Relaxed structures from a DFT study of CH4 adsorbed on Si0.5Ge0.5(100)-(2×1), with one H on each dimer atom

They can include metastable forms and reference structures, such as a clean host or a free molecule. Learned potentials proposed many of the starting structures, and made any amorphous part.

A slab (CGe28H28Si28), relaxed in r2SCAN+rVV10 with the first 32 atoms held:
85
Lattice="11.0667 0 0 0 11.0667 0 0 0 28" pbc="T T F"
H 3.598 0.842 5.015
H 9.121 0.841 5.006
H 4.704 1.916 5.021
H 10.257 1.954 5.036
H 0.807 3.582 5.037
H 6.372 3.599 5.017
H 1.93 4.685 5.029
H 7.483 4.721 5.046
H 9.133 6.326 5.044
H 3.584 6.371 5
H 4.724 7.489 5.036
H 10.237 7.505 5.044
H 0.831 9.102 5.049
H 6.342 9.119 5.042
H 1.928 10.234 5.017
H 7.467 10.225 5.018
Ge 2.767 0 5.959
Ge 8.3 0 5.959
Si 0 2.767 5.959
Ge 5.533 2.767 5.959
Ge 2.767 5.533 5.959
Si 8.3 5.533 5.959
Si 0 8.3 5.959
Si 5.533 8.3 5.959
Si 1.383 1.383 7.343
Ge 6.917 1.383 7.343
Si 4.15 4.15 7.343
Ge 9.683 4.15 7.343
Si 1.383 6.917 7.343
Si 6.917 6.917 7.343
Ge 4.15 9.683 7.343
Ge 9.683 9.683 7.343
Si 2.725 2.807 8.675
Si 0.051 5.513 8.703
Ge 5.533 5.534 8.721
Ge 2.754 8.277 8.742
Si 8.258 8.303 8.688
Si 5.55 11.047 8.714
Ge 11.064 0.045 8.76
Ge 8.332 2.74 8.787
Ge 4.119 1.385 9.985
Ge 9.666 6.9 9.985
Si 1.369 4.129 10.136
Si 6.933 4.163 10.059
Si 1.395 9.7 10.055
Si 9.715 1.398 10.229
Ge 4.162 6.919 10.222
Ge 6.905 9.665 10.169
Ge 5.534 2.776 11.366
Si 8.28 5.543 11.354
Ge 11.054 8.323 11.363
Si 2.769 11.056 11.353
Si 0.038 2.765 11.578
Ge 2.73 5.492 11.62
Si 5.537 8.305 11.641
Ge 8.34 11.058 11.634
Si 1.459 1.288 12.817
Ge 9.634 4.238 12.847
Si 6.991 6.837 12.841
Si 4.08 9.775 12.836
Ge 6.829 1.436 12.931
Ge 1.286 6.988 12.933
Si 9.78 9.608 12.909
Ge 4.228 4.076 12.954
Si 4.995 0.455 14.108
Ge 3.257 2.174 14.144
Si 6.074 5.074 14.112
Si 10.52 6.051 14.133
Ge 8.797 7.783 14.118
Ge 2.262 8.884 14.124
Si 0.507 10.596 14.066
Ge 7.782 3.321 14.154
H 5.345 0.04 15.499
H 5.751 5.486 15.508
H 10.847 5.648 15.532
H 8.372 8.153 15.547
H 0.164 11.008 15.46
H 2.822 2.501 15.58
H 8.192 2.981 15.597
H 2.819 5.607 15.569
H 2.656 8.56 15.572
C 2.95 5.649 16.65
H 3.638 6.455 16.896
H 3.357 4.702 17
H 1.987 5.833 17.122

A slab (CGe28H28Si28), relaxed in r2SCAN+rVV10 with the first 32 atoms held:
85
Lattice="11.0667 0 0 0 11.0667 0 0 0 28" pbc="T T F"
H 3.598 0.842 5.015
H 9.121 0.841 5.006
H 4.704 1.916 5.021
H 10.257 1.954 5.036
H 0.807 3.582 5.037
H 6.372 3.599 5.017
H 1.93 4.685 5.029
H 7.483 4.721 5.046
H 9.133 6.326 5.044
H 3.584 6.371 5
H 4.724 7.489 5.036
H 10.237 7.505 5.044
H 0.831 9.102 5.049
H 6.342 9.119 5.042
H 1.928 10.234 5.017
H 7.467 10.225 5.018
Ge 2.767 0 5.959
Ge 8.3 0 5.959
Si 0 2.767 5.959
Ge 5.533 2.767 5.959
Ge 2.767 5.533 5.959
Si 8.3 5.533 5.959
Si 0 8.3 5.959
Si 5.533 8.3 5.959
Si 1.383 1.383 7.343
Ge 6.917 1.383 7.343
Si 4.15 4.15 7.343
Ge 9.683 4.15 7.343
Si 1.383 6.917 7.343
Si 6.917 6.917 7.343
Ge 4.15 9.683 7.343
Ge 9.683 9.683 7.343
Si 2.725 2.806 8.675
Si 0.05 5.513 8.703
Ge 5.534 5.533 8.72
Ge 2.753 8.278 8.742
Si 8.258 8.304 8.688
Si 5.551 11.047 8.714
Ge 11.063 0.046 8.76
Ge 8.333 2.739 8.787
Ge 4.119 1.384 9.984
Ge 9.665 6.901 9.986
Si 1.366 4.126 10.134
Si 6.934 4.162 10.059
Si 1.394 9.702 10.055
Si 9.714 1.397 10.231
Ge 4.163 6.92 10.22
Ge 6.908 9.668 10.171
Ge 5.537 2.773 11.365
Si 8.28 5.543 11.354
Ge 11.051 8.326 11.364
Si 2.768 11.057 11.353
Si 0.035 2.763 11.581
Ge 2.728 5.491 11.611
Si 5.539 8.307 11.638
Ge 8.341 11.059 11.643
Si 1.459 1.285 12.82
Ge 9.63 4.237 12.849
Si 6.99 6.839 12.839
Si 4.082 9.776 12.833
Ge 6.828 1.44 12.941
Ge 4.224 4.076 12.942
Ge 1.286 6.985 12.923
Si 9.782 9.607 12.921
Si 4.989 0.457 14.111
Ge 3.256 2.179 14.142
Si 6.06 5.082 14.107
Si 10.525 6.048 14.13
Ge 8.798 7.776 14.12
Ge 2.271 8.871 14.118
Si 0.519 10.587 14.073
Ge 7.772 3.333 14.16
H 5.328 0.036 15.501
H 5.716 5.495 15.499
H 10.866 5.65 15.528
H 0.195 10.996 15.47
H 8.364 0.075 15.586
H 2.828 2.522 15.578
H 8.177 3.014 15.607
H 8.366 8.13 15.55
H 2.67 8.531 15.563
C 8.463 0.167 16.667
H 9.214 0.92 16.896
H 7.506 0.463 17.093
H 8.769 10.275 17.082

A slab (CGe28H28Si28), relaxed in r2SCAN+rVV10 with the first 32 atoms held:
85
Lattice="11.0667 0 0 0 11.0667 0 0 0 28" pbc="T T F"
H 3.598 0.842 5.015
H 9.121 0.841 5.006
H 4.704 1.916 5.021
H 10.257 1.954 5.036
H 0.807 3.582 5.037
H 6.372 3.599 5.017
H 1.93 4.685 5.029
H 7.483 4.721 5.046
H 9.133 6.326 5.044
H 3.584 6.371 5
H 4.724 7.489 5.036
H 10.237 7.505 5.044
H 0.831 9.102 5.049
H 6.342 9.119 5.042
H 1.928 10.234 5.017
H 7.467 10.225 5.018
Ge 2.767 0 5.959
Ge 8.3 0 5.959
Si 0 2.767 5.959
Ge 5.533 2.767 5.959
Ge 2.767 5.533 5.959
Si 8.3 5.533 5.959
Si 0 8.3 5.959
Si 5.533 8.3 5.959
Si 1.383 1.383 7.343
Ge 6.917 1.383 7.343
Si 4.15 4.15 7.343
Ge 9.683 4.15 7.343
Si 1.383 6.917 7.343
Si 6.917 6.917 7.343
Ge 4.15 9.683 7.343
Ge 9.683 9.683 7.343
Si 2.725 2.806 8.675
Si 0.05 5.513 8.703
Ge 5.534 5.533 8.72
Ge 2.753 8.278 8.742
Si 8.258 8.304 8.689
Si 5.55 11.046 8.715
Ge 11.063 0.045 8.76
Ge 8.333 2.739 8.787
Ge 4.119 1.384 9.985
Ge 9.665 6.901 9.986
Si 1.367 4.127 10.134
Si 6.934 4.162 10.059
Si 1.394 9.702 10.055
Si 9.713 1.396 10.231
Ge 4.164 6.921 10.22
Ge 6.907 9.668 10.171
Ge 5.537 2.773 11.366
Si 8.28 5.543 11.354
Ge 11.051 8.326 11.364
Si 2.768 11.056 11.353
Si 0.035 2.763 11.577
Ge 2.73 5.493 11.611
Si 5.539 8.307 11.641
Ge 8.34 11.058 11.643
Si 1.458 1.286 12.817
Ge 9.632 4.236 12.845
Si 6.992 6.838 12.842
Si 4.081 9.777 12.835
Ge 6.827 1.438 12.941
Ge 4.226 4.078 12.943
Ge 1.288 6.986 12.922
Si 9.781 9.606 12.921
Si 4.985 0.461 14.111
Ge 3.253 2.182 14.139
Si 6.064 5.079 14.109
Si 10.528 6.045 14.127
Ge 8.803 7.772 14.121
Ge 2.268 8.874 14.12
Si 0.515 10.591 14.072
Ge 7.777 3.33 14.159
H 5.317 0.048 15.505
H 5.72 5.492 15.502
H 10.868 5.646 15.525
H 0.185 11.008 15.466
H 2.825 2.524 15.575
H 8.193 3.005 15.602
H 8.38 8.12 15.555
H 2.667 8.534 15.565
H 8.236 11.034 15.576
C 8.146 10.941 16.659
H 7.409 10.175 16.892
H 7.827 0.827 17.076
H 9.11 10.66 17.077
